Relaxed point defects in Sc3NHf (P63/mmc)

Each is one defect in a periodic cell, named by the atoms that it adds and removes. Nearby atoms may have rearranged, and its site needn't be the most stable one. Unless it was free, the lattice is the bulk crystal's, which may come from another functional.

One interstitial He atom (HeHf28N28Sc84, net moment 0.1 μB), relaxed in r2SCAN with the lattice free:
141
Lattice="6.4463 5.5826 0 1.6116 -8.3739 0 0 0 -41.9888" pbc="T T T"
N 1.626 -4.665 -40.676
N 4.824 -4.667 -40.676
N 3.221 -1.852 -40.703
N 6.436 -1.879 -40.703
N 1.612 0.938 -40.676
N 4.852 0.919 -40.703
N 6.447 3.715 -40.693
Sc 1.552 -6.556 -39.544
Sc 3.223 -3.657 -39.544
Sc 6.437 -3.742 -39.512
Sc 1.606 -0.922 -39.512
Sc 4.836 -0.937 -39.519
Sc 3.287 1.819 -39.544
Sc 6.464 1.852 -39.512
He 3.224 -5.589 -38.771
Sc 1.621 -2.793 -36.608
Sc 4.83 -2.803 -36.612
Sc 8.05 -2.793 -36.608
Sc 3.223 0 -36.612
Sc 6.454 -0.009 -36.612
Sc 4.836 2.774 -36.608
Sc 3.224 -5.589 -36.495
Hf 1.602 -6.526 -34.055
Hf 3.224 -3.716 -34.055
Hf 6.446 -3.731 -34.069
Hf 1.612 -0.935 -34.069
Hf 4.836 -0.937 -34.069
Hf 3.235 1.848 -34.055
Hf 6.45 1.854 -34.069
Sc 3.224 -5.589 -31.5
Sc 1.612 -2.796 -31.504
Sc 4.84 -2.797 -31.505
Sc 3.223 -0.011 -31.505
Sc 6.445 -0.004 -31.505
Sc 4.838 2.784 -31.504
Sc 6.446 5.574 -31.504
Hf 1.612 -6.52 -28.945
Hf 3.225 -3.728 -28.945
Hf 6.448 -3.729 -28.945
Hf 1.612 -0.937 -28.945
Hf 4.836 -0.937 -28.946
Hf 3.225 1.853 -28.945
Hf 6.448 1.855 -28.945
Sc 3.224 -5.589 -26.412
Sc 1.613 -2.798 -26.412
Sc 4.836 -2.798 -26.412
Sc 0.001 -0.007 -26.412
Sc 3.225 -0.007 -26.412
Sc 6.447 -0.007 -26.412
Sc 4.836 2.785 -26.412
Sc 1.613 -6.52 -23.511
Sc 3.224 -3.729 -23.511
Sc 6.447 -3.729 -23.511
Sc 1.613 -0.937 -23.511
Sc 4.836 -0.937 -23.511
Sc 3.224 1.854 -23.511
Sc 6.448 1.854 -23.511
N 1.613 -4.659 -22.342
N 4.836 -4.659 -22.342
N 3.224 -1.868 -22.341
N 6.447 -1.868 -22.341
N 1.613 0.924 -22.342
N 4.836 0.924 -22.341
N 6.447 3.715 -22.342
Sc 3.224 -5.589 -21.013
Sc 1.613 -2.798 -21.013
Sc 4.836 -2.798 -21.013
Sc 0.001 -0.007 -21.013
Sc 3.224 -0.007 -21.013
Sc 6.447 -0.007 -21.013
Sc 4.836 2.784 -21.013
N 1.613 -6.52 -19.684
N 3.224 -3.729 -19.684
N 6.448 -3.729 -19.684
N 1.613 -0.937 -19.684
N 4.836 -0.937 -19.684
N 3.224 1.854 -19.684
N 6.447 1.854 -19.684
Sc 1.613 -4.659 -18.515
Sc 4.836 -4.659 -18.515
Sc 3.224 -1.868 -18.515
Sc 6.447 -1.868 -18.515
Sc 1.613 0.924 -18.515
Sc 4.836 0.924 -18.515
Sc 6.447 3.715 -18.515
Sc 3.224 -5.589 -15.613
Sc 1.613 -2.798 -15.613
Sc 4.836 -2.798 -15.613
Sc 0.001 -0.007 -15.613
Sc 3.224 -0.007 -15.613
Sc 6.447 -0.007 -15.613
Sc 4.836 2.785 -15.613
Hf 1.613 -4.659 -13.08
Hf 4.836 -4.659 -13.08
Hf 3.224 -1.868 -13.08
Hf 6.448 -1.868 -13.08
Hf 1.613 0.924 -13.08
Hf 4.836 0.924 -13.08
Hf 6.447 3.715 -13.08
Sc 3.224 -5.589 -10.521
Sc 1.613 -2.798 -10.521
Sc 4.836 -2.798 -10.521
Sc 0.001 -0.007 -10.521
Sc 3.224 -0.007 -10.521
Sc 6.447 -0.007 -10.521
Sc 4.836 2.784 -10.521
Hf 1.613 -4.659 -7.963
Hf 4.836 -4.659 -7.963
Hf 3.224 -1.868 -7.963
Hf 6.448 -1.868 -7.963
Hf 1.613 0.924 -7.963
Hf 4.836 0.924 -7.963
Hf 6.447 3.715 -7.962
Sc 3.224 -5.589 -5.429
Sc 1.613 -2.799 -5.428
Sc 4.837 -2.799 -5.429
Sc 0.002 -0.006 -5.428
Sc 3.224 -0.008 -5.429
Sc 6.447 -0.006 -5.429
Sc 4.835 2.785 -5.428
Sc 1.612 -4.658 -2.529
Sc 4.837 -4.659 -2.529
Sc 3.224 -1.87 -2.534
Sc 6.45 -1.867 -2.534
Sc 1.612 0.922 -2.529
Sc 4.834 0.925 -2.534
Sc 6.447 3.715 -2.535
N 1.615 -6.519 -1.361
N 3.224 -3.731 -1.361
N 6.449 -3.728 -1.355
N 1.613 -0.939 -1.355
N 4.836 -0.937 -1.357
N 3.222 1.855 -1.361
N 6.446 1.855 -1.355
Sc 3.224 -5.589 -0.027
Sc 1.609 -2.791 -0.032
Sc 4.839 -2.796 -0.035
Sc 3.225 -0.01 -0.035
Sc 6.444 -0.005 -0.035
Sc 4.844 2.784 -0.032
Sc 6.443 5.569 -0.032
